Relaxed structures: P21/c Pd7Se2(100) on Fm-3m Pd(111)

1 cell of Pd7Se2(100) on 8 of Pd(111), with [010] along [10-1]; the film is strained by +2.8% and +0.9% in the plane and −2.7% along its normal. The learned potential PET-MAD placed the film on the substrate, for up to three pairs of terminations. DFT then relaxed up to 6 Å on each side of the interface, with the rest of the substrate held and the rest of the film rigid, and the same atoms of each slab alone.

The interface (90 Pd and 12 Se atoms), relaxed in r2SCAN+rVV10:
102
Lattice="5.5115 0 0 0 9.5462 0 0 0 43.2" pbc="T T F"
Pd 1.381 0.795 7.612
Pd 4.136 0.795 7.612
Pd 0.003 3.182 7.612
Pd 2.758 3.182 7.612
Pd 1.381 5.568 7.612
Pd 4.136 5.568 7.612
Pd 0.003 7.955 7.612
Pd 2.758 7.955 7.612
Pd 0.001 1.588 9.868
Pd 2.757 1.588 9.868
Pd 1.379 3.975 9.868
Pd 4.135 3.975 9.868
Pd 0.001 6.361 9.868
Pd 2.757 6.361 9.868
Pd 1.379 8.748 9.868
Pd 4.135 8.748 9.868
Pd 0 0 12.095
Pd 2.756 0 12.095
Pd 1.378 2.387 12.095
Pd 4.134 2.387 12.095
Pd 0 4.773 12.095
Pd 2.756 4.773 12.095
Pd 1.378 7.16 12.095
Pd 4.134 7.16 12.095
Pd 1.391 0.814 14.318
Pd 4.147 0.804 14.331
Pd 0.001 3.196 14.324
Pd 2.76 3.196 14.328
Pd 1.365 5.588 14.318
Pd 4.121 5.578 14.332
Pd 2.756 7.969 14.324
Pd 5.508 7.968 14.329
Pd 1.403 4.028 16.535
Pd 1.355 8.8 16.535
Pd 0.02 1.624 16.562
Pd 2.799 1.623 16.561
Pd 4.165 3.983 16.576
Pd 2.738 6.398 16.563
Pd 5.471 6.396 16.564
Pd 4.104 8.756 16.576
Pd 1.424 2.462 18.735
Pd 1.335 7.236 18.738
Pd 2.654 0.034 18.796
Pd 5.413 0.024 18.775
Pd 0.104 4.807 18.799
Pd 2.857 4.799 18.775
Pd 4.221 2.403 18.934
Pd 4.05 7.177 18.937
Pd 0.812 1.256 20.994
Pd 2.701 3.232 20.974
Pd 1.928 6.017 20.994
Pd 0.058 8.008 20.979
Pd 3.688 0.615 21.121
Pd 4.572 5.39 21.124
Se 0.84 4.154 22.199
Se 1.905 8.951 22.21
Pd 4.599 2.627 22.843
Pd 3.645 7.4 22.83
Pd 2.869 4.765 23.427
Pd 5.373 9.535 23.428
Pd 1.867 1.995 23.581
Pd 0.87 6.771 23.577
Se 3.897 1.301 24.826
Pd 0.415 4.098 24.841
Se 4.354 6.073 24.818
Pd 2.324 8.87 24.84
Pd 3.291 3.471 25.83
Pd 4.957 8.239 25.83
Pd 0.538 1.454 26.144
Pd 2.203 6.234 26.144
Pd 3.158 0.814 27.146
Pd 5.096 5.59 27.144
Se 1.236 3.729 27.189
Se 1.5 8.502 27.19
Pd 4.629 2.961 28.271
Pd 3.623 7.737 28.271
Pd 5.504 0.252 28.695
Pd 2.748 5.025 28.689
Pd 1.872 2.318 29.105
Pd 0.865 7.087 29.106
Se 3.991 1.553 30.191
Pd 0.398 4.464 30.234
Se 4.257 6.323 30.189
Pd 2.342 9.236 30.233
Pd 3.288 3.791 31.209
Pd 4.958 8.561 31.207
Pd 0.576 1.789 31.523
Pd 2.163 6.568 31.524
Pd 3.219 1.088 32.526
Pd 5.027 5.861 32.524
Se 1.265 4.116 32.602
Se 1.468 8.89 32.603
Pd 4.623 3.186 33.608
Pd 3.629 7.957 33.608
Pd 5.448 0.543 34.163
Pd 2.796 5.316 34.16
Pd 1.866 2.657 34.436
Pd 0.866 7.426 34.43
Pd 2.452 0.137 35.243
Pd 0.286 4.906 35.253
Se 3.986 1.946 35.602
Se 4.26 6.712 35.602

The strained slab of P21/c Pd7Se2(100) alone (42 Pd and 12 Se atoms), relaxed in r2SCAN+rVV10:
54
Lattice="5.5115 0 0 0 9.5462 0 0 0 28" pbc="T T F"
Se 0.418 3.508 6.501
Se 2.323 8.283 6.5
Pd 0.875 1.083 6.992
Pd 1.868 5.858 6.99
Pd 2.708 3.25 7.102
Pd 0.034 8.023 7.104
Pd 3.508 0.551 7.561
Pd 4.747 5.324 7.563
Pd 4.844 2.701 8.639
Pd 3.409 7.474 8.639
Pd 2.737 4.754 9.348
Pd 0.002 9.527 9.35
Pd 1.907 2.04 9.484
Pd 0.836 6.814 9.484
Se 3.96 1.35 10.588
Se 4.293 6.121 10.585
Pd 0.354 4.145 10.672
Pd 2.388 8.92 10.672
Pd 3.292 3.485 11.653
Pd 4.959 8.253 11.653
Pd 0.54 1.468 11.967
Pd 2.204 6.248 11.967
Pd 3.159 0.828 12.968
Se 1.238 3.743 13.011
Pd 5.098 5.604 12.967
Se 1.502 8.515 13.013
Pd 4.631 2.975 14.093
Pd 3.625 7.751 14.094
Pd 5.506 0.266 14.518
Pd 2.749 5.039 14.512
Pd 1.874 2.332 14.927
Pd 0.867 7.101 14.929
Se 3.993 1.567 16.014
Se 4.258 6.337 16.012
Pd 0.4 4.478 16.056
Pd 2.344 9.25 16.056
Pd 3.29 3.804 17.032
Pd 4.96 8.575 17.03
Pd 0.578 1.803 17.346
Pd 2.164 6.582 17.346
Pd 3.22 1.102 18.348
Pd 5.029 5.875 18.347
Se 1.266 4.13 18.424
Se 1.47 8.904 18.426
Pd 4.625 3.2 19.43
Pd 3.631 7.971 19.43
Pd 5.45 0.557 19.986
Pd 2.797 5.33 19.983
Pd 1.868 2.671 20.258
Pd 0.868 7.44 20.252
Pd 2.454 0.151 21.066
Pd 0.288 4.92 21.076
Se 3.987 1.96 21.424
Se 4.262 6.726 21.425

The interface (90 Pd and 12 Se atoms), relaxed in r2SCAN+rVV10:
102
Lattice="5.5115 0 0 0 9.5462 0 0 0 40.96" pbc="T T F"
Pd 1.381 0.795 6.613
Pd 4.136 0.795 6.613
Pd 0.003 3.182 6.613
Pd 2.758 3.182 6.613
Pd 1.381 5.568 6.613
Pd 4.136 5.568 6.613
Pd 0.003 7.955 6.613
Pd 2.758 7.955 6.613
Pd 0.001 1.588 8.868
Pd 2.757 1.588 8.868
Pd 1.379 3.975 8.868
Pd 4.135 3.975 8.868
Pd 0.001 6.361 8.868
Pd 2.757 6.361 8.868
Pd 1.379 8.748 8.868
Pd 4.135 8.748 8.868
Pd 0 0 11.096
Pd 2.756 0 11.096
Pd 1.378 2.387 11.096
Pd 4.134 2.387 11.096
Pd 0 4.773 11.096
Pd 2.756 4.773 11.096
Pd 1.378 7.16 11.096
Pd 4.134 7.16 11.096
Pd 1.374 0.803 13.329
Pd 4.138 0.805 13.328
Pd 0.002 3.189 13.332
Pd 2.755 3.192 13.316
Pd 1.385 5.575 13.329
Pd 4.133 5.578 13.328
Pd 0.005 7.965 13.316
Pd 2.757 7.963 13.331
Pd 2.752 1.622 15.533
Pd 0.012 6.394 15.533
Pd 0 1.605 15.595
Pd 1.397 3.981 15.571
Pd 4.119 3.991 15.56
Pd 2.763 6.378 15.593
Pd 1.366 8.754 15.571
Pd 4.157 8.764 15.558
Pd 2.801 0.05 17.677
Pd 5.479 4.822 17.681
Pd 4.112 2.419 17.838
Pd 4.168 7.192 17.832
Pd 5.463 0.009 17.944
Pd 1.376 2.443 17.897
Pd 2.816 4.782 17.94
Pd 1.393 7.217 17.897
Se 1.528 0.705 19.643
Se 1.248 5.479 19.644
Pd 5.349 3.489 19.988
Pd 2.943 8.264 19.982
Pd 3.823 1.255 20.471
Pd 4.467 6.031 20.462
Pd 2.683 3.836 20.867
Pd 0.099 8.607 20.872
Pd 0.887 1.738 21.712
Pd 1.905 6.514 21.709
Se 4.167 2.671 22.517
Se 4.138 7.435 22.522
Pd 0.368 4.452 22.598
Pd 2.427 9.221 22.597
Pd 4.988 0.247 23.609
Pd 3.317 5.021 23.608
Pd 2.259 2.226 24.001
Pd 0.541 7.004 24.003
Pd 5.124 2.87 24.911
Pd 3.186 7.647 24.913
Se 1.264 4.732 24.956
Se 1.528 9.505 24.958
Pd 3.651 0.723 26.039
Pd 4.657 5.5 26.038
Pd 2.776 3.435 26.456
Pd 0.021 8.209 26.463
Pd 0.893 1.373 26.874
Pd 1.9 6.142 26.872
Se 4.285 2.137 27.957
Pd 0.427 3.996 28.001
Se 4.019 6.907 27.959
Pd 2.371 8.77 28.001
Pd 3.319 4.629 29.004
Pd 4.986 9.406 29.003
Pd 2.231 1.865 29.318
Pd 0.567 6.646 29.318
Pd 5.137 2.537 30.288
Pd 3.17 7.312 30.289
Se 1.245 4.472 30.386
Se 1.545 9.245 30.389
Pd 3.586 0.409 31.49
Pd 4.723 5.181 31.49
Pd 2.803 3.117 31.645
Pd 5.499 7.891 31.65
Pd 0.64 1.065 32.295
Pd 2.15 5.835 32.29
Pd 0.831 3.687 33.403
Pd 1.978 8.456 33.387
Pd 2.731 1.574 33.908
Pd 0.064 6.353 33.91
Pd 3.684 4.194 34.033
Pd 4.63 8.972 34.037
Se 5.034 1.918 34.393
Se 3.269 6.68 34.389

The strained slab of P21/c Pd7Se2(100) alone (42 Pd and 12 Se atoms), relaxed in r2SCAN+rVV10:
54
Lattice="5.5115 0 0 0 9.5462 0 0 0 28" pbc="T T F"
Se 1.583 0.484 6.589
Se 1.23 5.257 6.591
Pd 5.23 3.44 6.934
Pd 3.092 8.213 6.934
Pd 3.712 1.188 7.735
Pd 4.611 5.962 7.735
Pd 2.724 3.89 8.015
Pd 0.089 8.663 8.012
Pd 0.981 1.77 8.56
Pd 1.832 6.543 8.562
Se 4.249 2.67 9.574
Pd 0.454 4.405 9.638
Se 4.077 7.444 9.575
Pd 2.357 9.177 9.638
Pd 5.003 0.377 10.614
Pd 3.321 5.151 10.615
Pd 2.267 2.307 10.99
Pd 0.548 7.083 10.992
Pd 5.134 2.971 11.942
Pd 3.195 7.747 11.943
Se 1.538 0.06 11.988
Se 1.274 4.833 11.987
Pd 3.661 0.824 13.069
Pd 4.667 5.6 13.069
Pd 2.786 3.536 13.487
Pd 0.03 8.309 13.493
Pd 0.903 1.474 13.904
Pd 1.91 6.243 13.903
Se 4.295 2.238 14.987
Pd 0.436 4.097 15.032
Se 4.029 7.008 14.989
Pd 2.38 8.871 15.031
Pd 3.328 4.729 16.034
Pd 4.995 9.507 16.034
Pd 2.241 1.966 16.348
Pd 0.576 6.747 16.348
Pd 5.146 2.638 17.319
Pd 3.179 7.413 17.32
Se 1.254 4.573 17.416
Se 1.555 9.346 17.42
Pd 3.595 0.51 18.521
Pd 4.733 5.282 18.521
Pd 2.812 3.217 18.676
Pd 5.508 7.991 18.681
Pd 0.649 1.166 19.326
Pd 2.159 5.936 19.321
Pd 0.84 3.788 20.434
Pd 1.988 8.557 20.418
Pd 2.741 1.675 20.938
Pd 0.073 6.454 20.94
Pd 3.693 4.294 21.063
Pd 4.639 9.073 21.068
Se 5.043 2.019 21.424
Se 3.278 6.781 21.42

The interface (90 Pd and 12 Se atoms), relaxed in r2SCAN+rVV10:
102
Lattice="5.5115 0 0 0 9.5462 0 0 0 43.2" pbc="T T F"
Pd 1.381 0.795 7.513
Pd 4.136 0.795 7.513
Pd 0.003 3.182 7.513
Pd 2.758 3.182 7.513
Pd 1.381 5.568 7.513
Pd 4.136 5.568 7.513
Pd 0.003 7.955 7.513
Pd 2.758 7.955 7.513
Pd 0.001 1.588 9.768
Pd 2.757 1.588 9.768
Pd 1.379 3.975 9.768
Pd 4.135 3.975 9.768
Pd 0.001 6.361 9.768
Pd 2.757 6.361 9.768
Pd 1.379 8.748 9.768
Pd 4.135 8.748 9.768
Pd 0 0 11.996
Pd 2.756 0 11.996
Pd 1.378 2.387 11.996
Pd 4.134 2.387 11.996
Pd 0 4.773 11.996
Pd 2.756 4.773 11.996
Pd 1.378 7.16 11.996
Pd 4.134 7.16 11.996
Pd 1.373 0.823 14.234
Pd 4.13 0.819 14.225
Pd 2.751 3.202 14.224
Pd 5.508 3.2 14.226
Pd 1.385 5.596 14.234
Pd 4.139 5.592 14.225
Pd 0.007 7.975 14.224
Pd 2.761 7.973 14.226
Pd 1.359 4.009 16.449
Pd 4.113 4.007 16.438
Pd 1.401 8.782 16.449
Pd 4.159 8.78 16.437
Pd 0.001 1.646 16.483
Pd 2.754 1.643 16.475
Pd 0.007 6.416 16.475
Pd 2.759 6.418 16.483
Pd 0.036 0.034 18.637
Pd 2.841 0.005 18.634
Pd 2.726 4.808 18.639
Pd 5.433 4.779 18.635
Pd 1.372 2.435 18.805
Pd 4.138 2.389 18.795
Pd 1.389 7.208 18.807
Pd 4.135 7.162 18.794
Pd 1.582 0.482 20.875
Pd 3.95 4.157 20.892
Pd 1.18 5.254 20.875
Pd 4.326 8.929 20.889
Se 1.886 2.898 21.164
Se 0.882 7.671 21.168
Pd 3.736 1.668 22.329
Pd 4.543 6.444 22.328
Pd 0.194 3.626 22.904
Pd 2.577 8.4 22.905
Pd 0.812 0.97 23.365
Pd 1.964 5.742 23.362
Se 4.226 0.106 24.231
Se 4.062 4.881 24.233
Pd 2.482 2.97 24.379
Pd 0.292 7.738 24.38
Pd 4.988 2.36 25.378
Pd 3.296 7.132 25.378
Pd 2.222 0.393 25.655
Pd 0.557 5.159 25.655
Se 1.519 2.661 26.701
Pd 3.176 4.519 26.656
Se 1.255 7.434 26.699
Pd 5.115 9.296 26.654
Pd 3.642 1.897 27.782
Pd 4.648 6.666 27.781
Pd 0.011 3.957 28.206
Pd 2.767 8.731 28.2
Pd 0.884 1.246 28.617
Pd 1.891 6.024 28.615
Se 4.276 0.483 29.7
Pd 2.361 3.396 29.744
Se 4.01 5.258 29.702
Pd 0.417 8.17 29.744
Pd 4.976 2.76 30.747
Pd 3.309 7.537 30.747
Pd 2.192 0.775 31.009
Pd 0.585 5.54 31.01
Pd 5.091 0.079 32.008
Pd 3.196 4.853 32.011
Se 1.553 2.976 32.121
Se 1.218 7.746 32.119
Pd 3.624 2.17 33.229
Pd 4.662 6.946 33.23
Pd 5.5 4.294 33.461
Pd 2.78 9.066 33.457
Pd 0.857 1.529 33.953
Pd 1.913 6.301 33.955
Pd 2.179 3.75 34.97
Pd 0.594 8.529 34.975
Se 4.298 0.593 35.23
Se 3.981 5.369 35.229
Pd 4.747 2.985 35.708
Pd 3.533 7.762 35.709

The strained slab of P21/c Pd7Se2(100) alone (42 Pd and 12 Se atoms), relaxed in r2SCAN+rVV10:
54
Lattice="5.5115 0 0 0 9.5462 0 0 0 28.8" pbc="T T F"
Pd 2.062 0.133 6.886
Pd 0.728 4.904 6.887
Se 1.599 2.502 7.388
Se 1.191 7.274 7.387
Pd 3.352 4.151 7.593
Pd 4.952 8.925 7.594
Pd 3.67 1.607 8.627
Pd 4.633 6.38 8.626
Pd 0.043 3.587 9.117
Pd 2.747 8.358 9.115
Pd 0.897 0.929 9.367
Pd 1.895 5.701 9.366
Se 4.302 0.117 10.479
Se 4.001 4.893 10.482
Pd 2.365 3.046 10.569
Pd 0.427 7.817 10.569
Pd 4.984 2.319 11.558
Pd 3.319 7.095 11.56
Pd 2.23 0.385 11.853
Pd 0.565 5.151 11.853
Se 1.527 2.653 12.899
Pd 3.184 4.511 12.854
Se 1.263 7.426 12.897
Pd 5.123 9.288 12.852
Pd 3.65 1.889 13.98
Pd 4.656 6.659 13.979
Pd 0.019 3.95 14.403
Pd 2.775 8.723 14.398
Pd 0.892 1.239 14.815
Pd 1.899 6.016 14.813
Se 4.284 0.475 15.898
Pd 2.369 3.388 15.942
Se 4.018 5.251 15.9
Pd 0.425 8.162 15.942
Pd 4.984 2.752 16.945
Pd 3.317 7.53 16.945
Pd 2.2 0.767 17.207
Pd 0.593 5.533 17.208
Pd 5.099 0.071 18.206
Pd 3.204 4.845 18.209
Se 1.561 2.968 18.319
Se 1.226 7.738 18.317
Pd 3.632 2.162 19.427
Pd 4.67 6.938 19.428
Pd 5.508 4.287 19.659
Pd 2.788 9.058 19.655
Pd 0.865 1.521 20.151
Pd 1.922 6.293 20.153
Pd 2.187 3.742 21.168
Pd 0.602 8.521 21.173
Se 4.306 0.585 21.428
Se 3.989 5.361 21.428
Pd 4.755 2.978 21.907
Pd 3.541 7.754 21.907
